Relaxed surfaces of CuGaTe2 (I-42d)

Miller indices refer to the conventional cell with roughly a = 6.0 Å, c = 11.9 Å. A slab's termination, or an adsorbate's site, needn't be the most stable one. Unless it was free, the lattice is the bulk crystal's, which may come from another functional.

A (001) slab (12 Cu, 12 Ga and 24 Te atoms), relaxed in r2SCAN+rVV10:
48
Lattice="5.9994 0 0 0 11.9989 0 0 0 32.1967" pbc="T T F"
Te 4.103 2.176 7.147
Te 2.117 4.264 7.24
Ga 0.102 3.158 8.678
Ga 4.734 7.761 8.828
Cu 3.44 0.599 8.94
Cu 2.995 5.92 8.969
Te 4.51 10.506 9.855
Te 1.405 7.585 10.032
Te 1.475 1.497 10.192
Te 4.59 4.542 10.344
Cu 3.052 9.071 11.415
Cu 3.013 2.957 11.638
Ga 5.924 11.871 11.588
Ga 0.184 6.072 11.762
Te 4.524 1.522 13.114
Te 4.498 7.629 13.067
Te 1.552 10.394 13.053
Te 1.594 4.414 13.19
Cu 0.012 2.981 14.598
Ga 3.079 6.034 14.631
Cu 0.042 9.007 14.573
Ga 3 11.978 14.6
Te 1.448 1.5 16.098
Te 4.62 4.498 16.113
Te 1.448 7.499 16.098
Te 4.62 10.5 16.084
Cu 0.012 0.019 17.598
Ga 3 3.021 17.597
Cu 0.042 5.992 17.623
Ga 3.079 8.964 17.565
Te 1.594 10.584 19.007
Te 4.524 1.477 19.083
Te 1.552 4.605 19.143
Te 4.498 7.369 19.13
Ga 0.184 8.926 20.435
Cu 3.013 0.043 20.558
Ga 5.924 3.128 20.609
Cu 3.052 5.928 20.781
Te 4.59 10.457 21.852
Te 1.475 1.503 22.004
Te 1.405 7.414 22.164
Te 4.51 4.492 22.341
Cu 2.995 9.079 23.227
Cu 3.44 2.401 23.257
Ga 4.734 7.238 23.369
Ga 0.102 11.841 23.519
Te 4.103 0.823 25.05
Te 2.117 10.735 24.956

A (110) slab (10 Cu, 10 Ga and 20 Te atoms), relaxed in r2SCAN+rVV10 with the first 16 atoms held:
40
Lattice="7.331 0 0 -2.4213 6.9196 0 0 0 33.4495" pbc="T T F"
Ga 3.666 0 13.543
Cu -1.211 3.46 13.543
Te -1.231 6.014 13.493
Te 3.703 2.635 13.593
Te 0.037 2.635 15.614
Ga 0 0 15.664
Cu 2.455 3.46 15.664
Te 2.434 6.014 15.714
Te 3.645 2.554 17.736
Cu 3.666 0 17.785
Ga -1.211 3.46 17.785
Te -1.173 6.095 17.835
Cu 0 0 19.906
Ga 2.455 3.46 19.906
Te 2.492 6.095 19.857
Te -0.02 2.554 19.956
Te 2.325 6.073 6.849
Te -0.078 2.672 7.097
Ga 6.854 0.178 7.759
Cu 2.11 3.773 7.766
Cu 1.41 6.844 9.122
Te 3.652 2.514 9.274
Ga 6.095 3.505 9.299
Te -1.1 6.135 9.363
Te 2.488 6.078 11.346
Cu 0 0.009 11.415
Ga 2.448 3.439 11.427
Te -0.038 2.567 11.469
Cu -1.21 3.469 22.034
Te -1.248 6.027 21.981
Ga 1.237 6.899 22.022
Te 3.699 2.618 22.103
Te 0.11 2.675 24.087
Ga 7.306 0.045 24.15
Te 2.442 5.974 24.175
Cu 2.621 3.385 24.328
Cu 3.321 0.313 25.684
Ga 5.644 3.638 25.691
Te -1.288 6.132 26.352
Te 3.535 2.614 26.6
